Relaxed structures from a DFT study of these cases:
- the reaction Mo(CO)6 → Mo(CO)5* + CO at a full inhibitor layer of trimethoxy(propyl)silane (bound by Si(nPr)(OMe)3 + H* → SiC5H13O2* + CH4O; 2.8 per nm²), less one molecule per cell, on amorphous SiO2 with 4.1 OH per nm²
- Mo(CO)6 adsorbed on a full inhibitor layer of trimethoxy(propyl)silane (bound by Si(nPr)(OMe)3 + H* → SiC5H13O2* + CH4O; 2.8 per nm²), less one molecule per cell, on amorphous SiO2 with 4.1 OH per nm²
- the reaction [C5H13O2Si]* + Mo(CO)6 → [C5H13O2Si]Mo(CO)5* + CO at a full inhibitor layer of trimethoxy(propyl)silane (bound by Si(nPr)(OMe)3 + H* → SiC5H13O2* + CH4O; 2.8 per nm²), less one molecule per cell, on amorphous SiO2 with 4.1 OH per nm²
- Mo(CO)6 adsorbed on a full inhibitor layer of trimethoxy(propyl)silane (bound by Si(nPr)(OMe)3 + H* → SiC5H13O2* + CH4O; 2.8 per nm²) on amorphous SiO2 with 4.1 OH per nm²
- the reaction [C5H13O2Si]* + Mo(CO)6 → [C5H13O2Si]Mo(CO)5* + CO at a full inhibitor layer of trimethoxy(propyl)silane (bound by Si(nPr)(OMe)3 + H* → SiC5H13O2* + CH4O; 2.8 per nm²) on amorphous SiO2 with 4.1 OH per nm²
- the reaction Mo(CO)6 → Mo(CO)5* + CO at a full inhibitor layer of trimethoxy(propyl)silane (bound by Si(nPr)(OMe)3 + H* → SiC5H13O2* + CH4O; 2.8 per nm²) on amorphous SiO2 with 4.1 OH per nm²

They can include metastable forms and reference structures, such as a clean host or a free molecule. Learned potentials proposed many of the starting structures, and made any amorphous part.

A slab (C20H60O68Si33), relaxed in r2SCAN+rVV10 with the first 34 atoms held:
181
Lattice="12.0481 0 0 -0.1842 12.0409 0 0 0 30" pbc="T T F"
H 6.495 8.504 6
H 1.397 2.37 6.221
H 5.891 4.253 6.189
H 11.44 11.547 6.235
O 0.269 11.591 6.618
O 0.771 2.226 6.933
O 8.161 3.645 7.092
H 10.633 4.226 7.212
Si 6.606 3.958 7.436
Si 6.571 8.685 7.449
Si 0.771 0.764 7.654
O 7.192 10.182 7.744
H 2.94 4.14 7.884
Si 9.444 3.98 8.027
O 5.941 2.668 8.148
O 7.549 7.546 8.092
O 5.076 8.57 8.086
O 2.237 0.405 8.21
O 6.488 5.182 8.481
O 9.145 0.083 8.704
O 11.695 0.874 8.784
O 9.067 5.368 8.81
O 3.884 10.753 8.875
O 9.703 2.679 8.951
Si 7.654 6.183 8.968
Si 7.948 10.878 9.001
Si 3.326 0.06 9.346
Si 10.2 1.178 9.301
Si 4.285 9.267 9.312
O 8.806 9.659 9.647
O 2.968 8.441 9.835
O 6.863 11.426 10.101
O 5.329 9.28 10.562
O 2.308 11.819 10.685
Si 3.017 4.303 9.329
O 3.026 5.897 9.477
O 4.473 1.161 9.663
Si 5.362 2.514 9.66
O 4.379 3.74 9.994
O 1.796 3.605 10.137
O 7.314 6.462 10.521
Si 2.846 7.027 10.587
O 6.558 2.634 10.761
O 10.345 1.088 10.902
Si 9.198 9.481 11.218
O 1.401 6.778 11.29
O 10.669 10.043 11.494
O 11.752 3.263 11.57
O 4.122 7.047 11.604
Si 1.323 3.324 11.662
O 9.021 7.966 11.727
Si 7.11 11.481 11.717
O 9.067 3.17 11.817
Si 10.484 2.334 11.925
Si 4.979 8.407 11.921
O 7.947 0.868 12.041
Si 7.602 2.437 11.98
Si 7.678 7.084 11.966
Si 1.986 0.305 12.12
O 8.168 10.349 12.101
O 1.99 1.936 12.199
O 0.293 11.863 12.337
O 6.411 7.963 12.521
O 1.754 4.574 12.632
Si 1.192 6.108 12.765
Si 11.394 10.65 12.806
O 5.893 11.302 12.772
O 4.007 9.289 12.864
O 7.995 5.953 13.048
O 2.716 11.633 13.246
O 0.233 9.403 13.333
O 10.721 1.837 13.429
O 7.058 2.832 13.447
O 11.758 6.04 13.418
H 9.33 3.881 13.623
O 1.944 7.207 13.713
Si 3.337 10.304 13.934
O 10.335 11.299 13.864
Si 1.125 8.497 14.338
Si 5.894 11.386 14.417
Si 10.222 0.738 14.511
H 4.39 3.397 14.531
O 9.256 4.206 14.528
H 5.466 4.816 14.485
Si 8.574 5.679 14.548
O 8.676 1.104 14.823
Si 7.309 1.984 14.837
H 0.85 2.689 14.784
H 3.73 5.018 14.809
H 4.63 7.633 14.819
O 6.118 0.881 14.868
O 9.742 6.769 14.899
O 2.282 9.49 14.856
O 4.48 10.805 14.94
C 4.596 4.375 14.976
Si 11.324 6.464 14.959
O 7.039 10.499 15.125
H 2.384 1.855 15.17
O 0.086 7.832 15.376
H 9.66 9.284 15.367
C 1.645 2.58 15.529
H 2.131 3.546 15.66
O 7.436 5.754 15.671
H 7.079 6.659 15.839
O 11.02 0.884 15.884
C 4.905 7.715 15.872
O 11.734 5.315 16.006
O 6.285 8.068 15.985
O 7.123 2.905 16.126
H 4.76 6.746 16.349
H 4.265 8.457 16.35
O 4.804 4.276 16.378
Si 6.91 9.522 16.448
C 9.647 9.509 16.432
H 9.874 10.566 16.576
O 0.825 11.54 16.619
H 2.327 6.416 16.708
O 1.111 2.187 16.786
H 9.833 2.998 16.816
H 10.403 8.906 16.93
Si 0.174 0.868 16.982
O 8.383 9.192 17.007
H 2.464 10.376 16.976
Si 5.943 3.403 17.159
H 4.893 1.166 17.336
H 9.042 4.48 17.378
C 1.962 11.231 17.419
H 2.845 0.034 17.455
H 4.864 10.455 17.456
C 9.663 3.636 17.683
Si 11.74 5.326 17.664
H 9.154 0.189 17.789
C 2.377 6.331 17.801
C 5.874 10.223 17.811
H 1.794 4.248 17.949
H 6.515 6.334 17.921
C 5.204 1.95 18.034
H 3.402 6.024 18.021
H 8.943 6.833 17.976
O 11.011 6.728 18.099
H 1.125 8.079 18.147
H 2.861 8.419 18.145
H 6.306 11.182 18.117
O 10.911 4.056 18.238
H 3.144 2.515 18.323
O 6.608 4.301 18.338
C 1.426 5.226 18.274
H 9.119 3.082 18.447
C 2.103 7.689 18.436
H 1.666 10.972 18.442
H 6.007 1.515 18.645
C 11.684 0.87 18.748
C 6.331 5.627 18.732
C 9.738 6.843 18.724
H 5.356 8.323 18.707
H 10.905 10.818 18.735
C 4.036 2.375 18.939
C 9.113 12.014 18.852
H 11.246 1.841 18.99
C 5.802 9.275 19.017
H 5.294 5.733 19.068
H 8.5 11.146 19.103
H 9.701 7.799 19.248
C 10.579 11.762 19.187
H 0.576 0.836 19.314
H 8.918 0.833 19.41
H 4.249 3.351 19.391
H 1.409 5.191 19.37
H 9.576 6.031 19.439
H 6.816 9.037 19.356
H 2.122 7.615 19.527
H 6.989 5.878 19.565
H 3.523 0.389 19.654
H 3.966 10.056 19.86
C 3.741 1.381 20.055
C 4.994 9.853 20.171
H 10.669 11.619 20.269
H 5.425 10.796 20.515
H 4.601 1.28 20.722
H 2.886 1.697 20.656
H 4.957 9.167 21.019

A slab (C26H60MoO74Si33), relaxed in r2SCAN+rVV10 with the first 34 atoms held:
194
Lattice="12.0481 0 0 -0.1842 12.0409 0 0 0 35" pbc="T T F"
H 6.495 8.504 6
H 1.397 2.37 6.221
H 5.891 4.253 6.189
H 11.44 11.547 6.236
O 0.269 11.591 6.618
O 0.771 2.226 6.933
O 8.161 3.645 7.092
H 10.633 4.226 7.212
Si 6.606 3.958 7.436
Si 6.571 8.685 7.449
Si 0.771 0.764 7.654
O 7.192 10.182 7.743
H 2.94 4.14 7.884
Si 9.444 3.98 8.027
O 5.941 2.668 8.147
O 7.549 7.546 8.092
O 5.076 8.57 8.086
O 2.237 0.405 8.21
O 6.488 5.182 8.481
O 9.145 0.083 8.704
O 11.695 0.874 8.784
O 9.067 5.368 8.81
O 3.884 10.753 8.875
O 9.703 2.679 8.951
Si 7.654 6.183 8.968
Si 7.948 10.878 9.001
Si 3.326 0.06 9.346
Si 10.2 1.178 9.301
Si 4.285 9.267 9.312
O 8.806 9.659 9.647
O 2.968 8.441 9.835
O 6.863 11.426 10.101
O 5.329 9.28 10.562
O 2.308 11.819 10.685
Si 3.015 4.306 9.33
O 2.999 5.897 9.494
O 4.47 1.166 9.664
Si 5.361 2.519 9.66
O 4.382 3.75 9.989
O 1.801 3.588 10.131
O 7.321 6.454 10.526
Si 2.829 7.033 10.602
O 6.558 2.644 10.759
O 10.356 1.095 10.901
Si 9.194 9.481 11.22
O 1.391 6.781 11.328
O 10.673 10.028 11.493
O 11.759 3.286 11.565
O 4.111 7.056 11.613
Si 1.331 3.324 11.659
O 9.015 7.969 11.732
Si 7.112 11.493 11.715
O 9.076 3.185 11.794
Si 10.492 2.351 11.912
Si 4.975 8.413 11.923
O 7.954 0.881 12.027
Si 7.613 2.452 11.969
Si 7.677 7.081 11.973
Si 1.986 0.303 12.119
O 8.169 10.358 12.1
O 1.98 1.932 12.203
O 0.3 11.842 12.329
O 6.407 7.96 12.517
O 1.79 4.567 12.626
Si 1.217 6.093 12.805
Si 11.397 10.638 12.804
O 5.887 11.325 12.762
O 4.009 9.304 12.864
O 8.001 5.961 13.068
O 2.719 11.643 13.246
O 10.729 1.856 13.416
O 7.087 2.856 13.44
O 0.214 9.384 13.358
O 11.82 5.956 13.535
H 9.38 3.886 13.641
O 1.962 7.214 13.732
O 10.34 11.313 13.843
Si 3.338 10.317 13.937
Si 1.133 8.497 14.357
Si 5.882 11.419 14.407
Si 10.228 0.749 14.488
H 4.405 3.281 14.548
O 9.303 4.22 14.542
H 5.495 4.691 14.53
Si 8.598 5.684 14.561
H 4.661 7.586 14.639
O 6.114 0.916 14.845
O 8.678 1.094 14.788
Si 7.327 1.994 14.824
H 0.761 2.892 14.849
H 3.759 4.906 14.834
O 9.766 6.78 14.901
O 2.281 9.506 14.86
O 4.476 10.831 14.941
C 4.616 4.252 15.007
Si 11.339 6.453 15.038
O 7.024 10.53 15.109
H 2.267 1.996 15.203
H 9.606 9.315 15.176
O 0.12 7.819 15.415
C 1.552 2.731 15.589
O 7.478 5.736 15.704
C 4.922 7.672 15.694
H 2.073 3.673 15.756
O 6.292 8.046 15.827
O 11.021 0.907 15.86
H 7.098 6.636 15.853
O 7.182 2.904 16.124
O 11.644 5.375 16.202
H 4.781 6.698 16.162
H 4.263 8.398 16.169
C 9.6 9.566 16.235
O 4.804 4.133 16.41
Si 6.896 9.48 16.372
H 9.722 10.643 16.351
H 2.394 6.422 16.639
O 0.894 11.657 16.569
H 10.434 9.064 16.723
O 1.001 2.309 16.831
H 10.061 3.353 16.928
O 8.396 9.137 16.854
Si 0.161 0.916 16.97
H 2.512 10.476 16.973
Si 5.989 3.317 17.189
H 5.086 1.032 17.317
H 2.91 0.142 17.417
C 2.019 11.348 17.392
H 4.85 10.24 17.528
H 9.134 0.164 17.581
H 9.028 4.628 17.62
C 2.526 6.344 17.727
H 9.342 7.17 17.69
Si 11.849 5.507 17.839
H 5.756 6.067 17.836
C 5.893 10.061 17.812
C 9.735 3.83 17.851
H 3.545 5.978 17.875
C 5.39 1.795 18.042
H 1.86 4.284 17.974
H 3.146 8.404 18.028
H 6.276 11.031 18.146
H 1.4 8.158 18.16
C 1.567 5.288 18.298
O 11.325 6.974 18.31
O 6.592 4.248 18.371
C 2.373 7.715 18.374
H 1.708 11.115 18.416
H 3.33 2.222 18.542
H 9.244 3.11 18.501
H 7.386 6.143 18.521
H 6.269 1.383 18.558
O 10.884 4.355 18.567
C 6.422 5.634 18.582
C 9.963 7.291 18.579
H 5.505 8.103 18.631
H 10.856 10.78 18.571
C 9.045 11.953 18.642
C 11.614 0.828 18.711
H 8.432 11.072 18.837
H 9.913 8.334 18.892
H 11.149 1.782 18.976
C 5.966 9.039 18.959
C 10.492 11.698 19.047
C 4.274 2.042 19.067
H 8.81 0.743 19.213
H 7.015 8.801 19.17
H 0.471 0.779 19.33
H 1.655 5.289 19.388
H 9.576 6.663 19.385
H 2.467 7.639 19.461
H 3.799 11.978 19.496
H 4.482 2.954 19.636
H 6.003 5.796 19.577
C 4.128 0.875 20.035
H 4.228 9.712 20.068
H 10.521 11.508 20.123
C 5.287 9.507 20.238
H 5.034 0.764 20.635
H 5.747 10.424 20.611
H 3.289 1.012 20.717
C 0.649 3.425 20.981
Mo 10.853 4.299 20.969
H 5.361 8.75 21.02
O 1.676 2.925 21.083
C 11.697 6.157 21.144
C 9.992 2.469 21.21
C 8.983 5.102 21.168
O 7.948 5.528 21.418
O 0.114 7.172 21.4
O 9.516 1.477 21.539
C 10.927 4.282 22.918
O 10.971 4.278 24.068
O 7.531 1.277 26.571
C 6.764 0.495 26.829

A slab (C25H60MoO73Si33), relaxed in r2SCAN+rVV10 with the first 34 atoms held:
192
Lattice="12.0481 0 0 -0.1842 12.0409 0 0 0 35" pbc="T T F"
H 6.495 8.504 6
H 1.397 2.37 6.221
H 5.891 4.253 6.189
H 11.44 11.547 6.236
O 0.269 11.591 6.618
O 0.771 2.226 6.933
O 8.161 3.645 7.092
H 10.633 4.226 7.212
Si 6.606 3.958 7.436
Si 6.571 8.685 7.449
Si 0.771 0.764 7.654
O 7.192 10.182 7.743
H 2.94 4.14 7.884
Si 9.444 3.98 8.027
O 5.941 2.668 8.147
O 7.549 7.546 8.092
O 5.076 8.57 8.086
O 2.237 0.405 8.21
O 6.488 5.182 8.481
O 9.145 0.083 8.704
O 11.695 0.874 8.784
O 9.067 5.368 8.81
O 3.884 10.753 8.875
O 9.703 2.679 8.951
Si 7.654 6.183 8.968
Si 7.948 10.878 9.001
Si 3.326 0.06 9.346
Si 10.2 1.178 9.301
Si 4.285 9.267 9.312
O 8.806 9.659 9.647
O 2.968 8.441 9.835
O 6.863 11.426 10.101
O 5.329 9.28 10.562
O 2.308 11.819 10.685
Si 3.015 4.305 9.329
O 2.999 5.897 9.494
O 4.47 1.166 9.664
Si 5.361 2.519 9.66
O 4.382 3.75 9.989
O 1.801 3.588 10.131
O 7.321 6.454 10.526
Si 2.829 7.033 10.602
O 6.558 2.644 10.759
O 10.356 1.095 10.901
Si 9.194 9.482 11.22
O 1.391 6.78 11.326
O 10.671 10.03 11.495
O 11.759 3.286 11.566
O 4.111 7.055 11.613
Si 1.331 3.324 11.659
O 9.015 7.969 11.732
Si 7.111 11.493 11.715
O 9.076 3.186 11.794
Si 10.491 2.352 11.912
Si 4.975 8.413 11.923
O 7.954 0.881 12.028
Si 7.613 2.452 11.969
Si 7.677 7.081 11.973
Si 1.986 0.303 12.119
O 8.168 10.358 12.101
O 1.981 1.932 12.203
O 0.3 11.843 12.33
O 6.407 7.96 12.517
O 1.79 4.568 12.625
Si 1.216 6.092 12.803
Si 11.396 10.64 12.805
O 5.886 11.326 12.761
O 4.009 9.304 12.863
O 8.001 5.961 13.067
O 2.719 11.643 13.246
O 10.728 1.857 13.417
O 7.087 2.856 13.44
O 0.212 9.385 13.359
O 11.819 5.956 13.533
H 9.381 3.885 13.645
O 1.961 7.214 13.73
O 10.34 11.315 13.844
Si 3.338 10.317 13.937
Si 1.132 8.496 14.355
Si 5.882 11.42 14.406
Si 10.227 0.751 14.49
H 4.406 3.282 14.546
O 9.3 4.22 14.545
H 5.495 4.693 14.528
Si 8.596 5.685 14.562
H 4.641 7.619 14.649
O 6.113 0.917 14.845
O 8.677 1.095 14.791
Si 7.326 1.996 14.824
H 0.746 2.904 14.841
H 3.758 4.907 14.828
O 9.766 6.781 14.9
O 2.282 9.505 14.859
O 4.477 10.829 14.94
C 4.616 4.254 15.003
Si 11.338 6.452 15.037
O 7.025 10.532 15.107
H 2.26 2.017 15.187
H 9.613 9.318 15.174
O 0.121 7.817 15.414
C 1.542 2.747 15.577
H 2.058 3.692 15.742
O 7.476 5.74 15.704
C 4.916 7.678 15.702
O 6.287 8.049 15.827
O 11.018 0.91 15.862
H 7.095 6.639 15.852
O 7.179 2.906 16.124
H 4.782 6.693 16.147
O 11.643 5.373 16.199
H 4.263 8.392 16.204
C 9.603 9.566 16.234
O 4.801 4.137 16.407
Si 6.898 9.482 16.37
H 9.721 10.643 16.352
O 0.905 11.67 16.55
H 2.394 6.449 16.642
H 10.436 9.065 16.723
O 1 2.321 16.822
O 8.398 9.131 16.847
H 10.06 3.359 16.931
Si 0.169 0.923 16.963
H 2.504 10.467 16.966
Si 5.986 3.323 17.188
H 5.099 1.032 17.318
H 2.942 0.14 17.36
C 2.034 11.36 17.367
H 4.861 10.26 17.531
H 9.149 0.156 17.616
H 9.025 4.619 17.648
C 2.524 6.367 17.729
H 9.331 7.161 17.684
Si 11.849 5.509 17.835
H 5.752 6.073 17.83
C 5.903 10.07 17.812
C 9.741 3.825 17.863
H 3.544 6.007 17.88
C 5.387 1.801 18.043
H 1.871 4.302 17.967
H 3.132 8.428 18.045
H 6.298 11.036 18.146
H 1.386 8.174 18.167
C 1.57 5.303 18.293
O 11.315 6.973 18.301
O 6.589 4.255 18.369
C 2.361 7.734 18.383
H 1.733 11.162 18.401
H 3.317 2.222 18.507
H 9.265 3.094 18.512
H 7.377 6.152 18.526
H 10.899 10.771 18.549
H 6.261 1.398 18.575
O 10.896 4.352 18.569
C 6.414 5.64 18.58
C 9.953 7.283 18.573
H 5.498 8.116 18.632
C 11.637 0.824 18.709
C 9.079 11.925 18.67
H 9.898 8.325 18.888
H 8.477 11.034 18.856
H 11.159 1.77 18.978
C 4.253 2.046 19.049
C 5.97 9.047 18.959
C 10.536 11.678 19.046
H 7.016 8.799 19.167
H 8.846 0.699 19.265
H 0.499 0.789 19.321
H 1.655 5.3 19.384
H 9.57 6.652 19.378
H 2.45 7.652 19.47
H 3.789 11.981 19.475
H 4.448 2.96 19.619
H 5.987 5.801 19.572
C 4.094 0.88 20.016
H 4.24 9.734 20.074
H 10.587 11.472 20.118
C 5.299 9.523 20.24
H 4.985 0.779 20.64
H 5.765 10.438 20.609
H 3.237 1.01 20.676
C 0.691 3.478 20.994
Mo 10.874 4.306 20.972
H 5.371 8.767 21.024
O 1.728 3.002 21.107
C 11.669 6.187 21.131
C 10.073 2.45 21.228
C 8.981 5.059 21.158
O 7.935 5.458 21.401
O 0.053 7.218 21.38
O 9.635 1.445 21.569
C 10.943 4.311 22.921
O 10.991 4.319 24.071

A slab (C21H48MoO72Si32), relaxed in r2SCAN+rVV10 with the first 34 atoms held:
174
Lattice="12.0481 0 0 -0.1842 12.0409 0 0 0 32.5" pbc="T T F"
H 6.495 8.504 6
H 1.397 2.37 6.221
H 5.891 4.253 6.189
H 11.44 11.547 6.236
O 0.269 11.591 6.618
O 0.771 2.226 6.933
O 8.161 3.645 7.092
H 10.633 4.226 7.212
Si 6.606 3.958 7.436
Si 6.571 8.685 7.449
Si 0.771 0.764 7.654
O 7.192 10.182 7.744
H 2.94 4.14 7.884
Si 9.444 3.98 8.027
O 5.941 2.668 8.148
O 7.549 7.546 8.092
O 5.076 8.57 8.086
O 2.237 0.405 8.21
O 6.488 5.182 8.481
O 9.145 0.083 8.704
O 11.695 0.874 8.784
O 9.067 5.368 8.81
O 3.884 10.753 8.875
O 9.703 2.679 8.951
Si 7.654 6.183 8.968
Si 7.948 10.878 9.001
Si 3.326 0.06 9.347
Si 10.2 1.178 9.301
Si 4.285 9.267 9.312
O 8.806 9.659 9.647
O 2.968 8.441 9.835
O 6.863 11.426 10.101
O 5.329 9.28 10.562
O 2.308 11.819 10.685
Si 3.022 4.306 9.332
O 3.038 5.9 9.488
O 4.476 1.159 9.663
Si 5.367 2.511 9.662
O 4.382 3.737 9.994
O 1.796 3.621 10.144
O 7.314 6.46 10.523
Si 2.852 7.031 10.596
O 6.563 2.626 10.768
O 10.356 1.085 10.899
Si 9.201 9.472 11.213
O 1.413 6.786 11.31
O 10.678 10.03 11.463
O 11.748 3.271 11.571
O 4.122 7.062 11.618
Si 1.32 3.332 11.667
O 9.026 7.957 11.724
Si 7.115 11.472 11.72
O 9.074 3.152 11.846
Si 10.499 2.318 11.933
Si 4.978 8.423 11.93
O 7.981 0.85 12.013
Si 7.608 2.41 11.985
Si 7.673 7.091 11.964
Si 1.995 0.311 12.12
O 8.169 10.333 12.1
O 1.985 1.941 12.191
O 0.305 11.854 12.323
O 6.415 7.976 12.517
O 1.743 4.576 12.648
Si 1.201 6.116 12.783
Si 11.426 10.621 12.767
O 5.916 11.33 12.806
O 4.02 9.306 12.885
O 7.973 5.964 13.06
O 2.743 11.648 13.232
O 0.288 9.377 13.254
O 10.77 1.793 13.421
O 11.757 6.07 13.419
O 7.053 2.754 13.463
H 9.356 3.867 13.548
O 1.953 7.203 13.749
O 10.374 11.238 13.849
Si 3.341 10.331 13.951
Si 1.136 8.516 14.329
Si 10.278 0.68 14.494
O 9.357 4.214 14.451
Si 8.619 5.656 14.515
Si 5.92 11.327 14.457
H 4.572 7.35 14.583
O 8.733 1.031 14.792
Si 7.373 1.923 14.853
H 2.79 2.287 14.923
H 1.03 2.555 14.879
O 9.733 6.776 14.902
O 2.274 9.521 14.866
O 6.23 0.786 15.014
Si 11.322 6.51 14.951
O 4.478 10.811 14.969
O 6.993 10.289 15.073
O 0.058 7.891 15.356
C 1.865 2.2 15.492
C 4.794 7.448 15.645
O 7.497 5.544 15.675
H 9.789 9.717 15.695
O 6.169 7.783 15.826
O 1.694 0.833 15.856
O 11.094 0.821 15.864
H 7.008 6.385 15.862
H 7.284 3.861 15.991
O 11.781 5.384 16.013
O 7.26 2.892 16.12
H 4.605 6.489 16.129
H 4.138 8.204 16.079
Si 6.835 9.213 16.312
H 1.935 2.838 16.379
O 4.444 3.795 16.622
Si 0.376 0.349 16.692
C 9.475 9.545 16.723
O 0.178 10.762 16.695
O 8.306 8.727 16.761
H 9.765 3.004 16.948
H 2.296 6.89 17.143
H 10.264 9.011 17.244
H 9.303 10.511 17.212
H 1.883 9.816 17.4
H 9.086 4.547 17.512
C 4.741 3.255 17.582
H 4.796 9.667 17.605
Si 11.749 5.387 17.657
H 0.337 8.983 17.673
C 5.86 9.901 17.732
C 0.831 9.954 17.663
H 5.907 10.993 17.719
C 9.691 3.681 17.799
H 1.959 4.521 17.968
O 10.915 6.747 18.012
O 7.745 0.773 18.145
O 10.993 4.07 18.234
C 2.191 6.665 18.211
H 0.328 2.154 18.313
C 0.279 1.062 18.393
C 1.399 5.366 18.387
H 10.18 0.937 18.504
C 6.877 1.402 18.539
H 4.176 5.818 18.463
H 9.197 3.169 18.626
H 1.616 7.493 18.635
H 4.107 7.561 18.718
H 0.774 10.398 18.662
O 3.297 11.893 18.663
H 9.156 7.401 18.829
C 4.124 0.757 18.932
C 3.564 6.626 18.87
H 1.152 0.757 18.978
C 11.037 0.681 19.131
H 6.37 8.271 19.066
C 6.363 9.367 19.082
C 10.101 6.964 19.158
H 7.407 9.663 19.219
H 10.807 11.635 19.267
Mo 5.281 2.393 19.375
H 1.286 5.143 19.454
C 6.415 4.077 19.692
H 9.897 6.03 19.689
O 7.024 5.034 19.829
H 10.6 7.658 19.84
H 3.474 6.462 19.947
H 4.483 9.569 20.15
C 5.532 9.855 20.26
H 5.567 10.945 20.331
H 10.947 2.459 20.357
C 3.692 3.231 20.364
C 10.907 1.374 20.481
H 9.967 1.118 20.977
O 2.823 3.645 20.98
H 11.724 1.088 21.149
C 5.863 1.619 21.18
H 5.898 9.449 21.205
O 6.198 1.205 22.191

A slab (C21H48MoO72Si32), relaxed in r2SCAN+rVV10 with the first 34 atoms held:
174
Lattice="12.0481 0 0 -0.1842 12.0409 0 0 0 32.5" pbc="T T F"
H 6.495 8.504 6
H 1.397 2.37 6.221
H 5.891 4.253 6.189
H 11.44 11.547 6.236
O 0.269 11.591 6.618
O 0.771 2.226 6.933
O 8.161 3.645 7.092
H 10.633 4.226 7.212
Si 6.606 3.958 7.436
Si 6.571 8.685 7.449
Si 0.771 0.764 7.654
O 7.192 10.182 7.744
H 2.94 4.14 7.884
Si 9.444 3.98 8.027
O 5.941 2.668 8.148
O 7.549 7.546 8.092
O 5.076 8.57 8.086
O 2.237 0.405 8.21
O 6.488 5.182 8.481
O 9.145 0.083 8.704
O 11.695 0.874 8.784
O 9.067 5.368 8.81
O 3.884 10.753 8.875
O 9.703 2.679 8.951
Si 7.654 6.183 8.968
Si 7.948 10.878 9.001
Si 3.326 0.06 9.347
Si 10.2 1.178 9.301
Si 4.285 9.267 9.312
O 8.806 9.659 9.647
O 2.968 8.441 9.835
O 6.863 11.426 10.101
O 5.329 9.28 10.562
O 2.308 11.819 10.685
Si 3.024 4.301 9.33
O 3.046 5.896 9.466
O 4.476 1.159 9.664
Si 5.369 2.51 9.664
O 4.385 3.736 9.995
O 1.802 3.616 10.149
O 7.313 6.463 10.519
Si 2.856 7.023 10.577
O 6.562 2.623 10.773
O 10.342 1.085 10.904
Si 9.195 9.479 11.217
O 1.406 6.773 11.266
O 10.663 10.056 11.483
O 11.748 3.25 11.565
O 4.127 7.045 11.599
Si 1.317 3.325 11.669
O 9.027 7.961 11.723
Si 7.105 11.475 11.719
Si 10.488 2.318 11.942
O 9.066 3.154 11.855
Si 4.982 8.404 11.923
O 7.96 0.853 12.044
Si 7.598 2.418 12.001
Si 7.677 7.09 11.959
Si 1.995 0.305 12.118
O 8.156 10.334 12.1
O 1.997 1.939 12.205
O 0.297 11.873 12.336
O 6.418 7.968 12.517
O 1.716 4.583 12.643
Si 1.172 6.126 12.743
Si 11.398 10.655 12.79
O 5.89 11.319 12.783
O 4.024 9.268 12.891
O 7.971 5.952 13.043
O 2.734 11.61 13.222
O 0.25 9.411 13.294
O 10.753 1.819 13.443
O 11.716 6.103 13.353
O 7.041 2.787 13.473
H 9.321 3.866 13.62
O 1.92 7.222 13.696
Si 3.349 10.297 13.943
O 10.349 11.283 13.868
Si 1.116 8.515 14.323
Si 5.918 11.341 14.433
Si 10.258 0.722 14.532
O 9.263 4.219 14.517
Si 8.567 5.684 14.527
H 1.442 0.902 14.761
O 8.717 1.092 14.843
Si 7.334 1.959 14.872
Si 11.289 6.503 14.899
O 9.703 6.797 14.88
O 2.274 9.501 14.862
O 6.202 0.807 14.967
O 7.038 10.353 15.044
O 4.484 10.804 14.955
H 1.611 2.622 15.135
H 4.611 4.865 15.137
H 2.124 4.702 15.267
H 4.432 7.463 15.273
O 0.048 7.862 15.347
H 2.978 1.502 15.4
C 1.895 1.616 15.452
O 7.429 5.64 15.67
H 10.104 9.776 15.812
O 11.077 0.846 15.899
O 11.686 5.33 15.91
H 7.01 6.489 15.942
H 4.117 3.415 16.009
C 4.109 4.506 16.039
H 7.209 3.859 16.074
C 2.686 5.034 16.145
H 2.683 6.127 16.092
O 6.217 8.011 16.148
O 7.151 2.891 16.165
C 4.803 7.824 16.235
Si 7.003 9.433 16.413
H 4.288 8.75 16.489
O 0.295 10.912 16.694
O 1.457 1.385 16.786
O 8.488 8.903 16.766
C 9.623 9.763 16.787
H 4.713 4.809 16.897
Si 0.145 0.444 17.026
H 4.596 7.078 17.002
H 9.704 2.902 17.105
H 9.35 10.788 17.067
H 0.917 9.067 17.335
C 1.962 4.584 17.422
H 9.455 4.628 17.398
Si 0.172 5.046 17.441
O 4.388 1.159 17.476
H 2.036 3.496 17.529
H 10.331 9.381 17.52
H 2.133 10.358 17.497
C 1.07 10.117 17.587
H 5.191 10.536 17.663
H 6.665 11.46 17.661
C 9.898 3.715 17.806
C 6.275 10.442 17.792
H 10.106 7.089 17.901
O 11.299 3.839 18.028
H 2.447 5.023 18.3
O -0.002 6.415 18.32
C 4.843 1.638 18.403
H 10.679 1.327 18.639
O 6.743 5.036 18.616
H 0.76 10.271 18.625
C 11.57 0.706 18.749
C 10.778 6.896 18.746
H 9.414 3.494 18.761
H 6.413 7.796 18.818
C 6.351 4.088 19.119
H 11.023 11.791 19.147
C 6.606 9.927 19.199
H 2.301 0.284 19.329
H 0.832 2.31 19.338
H 10.935 7.832 19.284
H 7.693 9.888 19.324
O 8.351 0.84 19.389
H 10.297 6.182 19.422
H 4.924 8.568 19.372
C 6.011 8.556 19.492
C 7.406 1.427 19.653
C 0.468 1.372 19.759
H 6.241 10.643 19.942
Mo 5.681 2.422 20.118
C 1.644 0.503 20.176
H 6.228 8.24 20.514
H 11.94 1.643 20.649
C 3.909 3.374 20.557
H 1.127 11.591 20.597
O 2.922 3.89 20.81
H 2.239 1.002 20.942
C 5.056 0.786 21.187
C 6.534 3.178 21.821
O 4.543 11.922 21.802
O 7.016 3.601 22.767
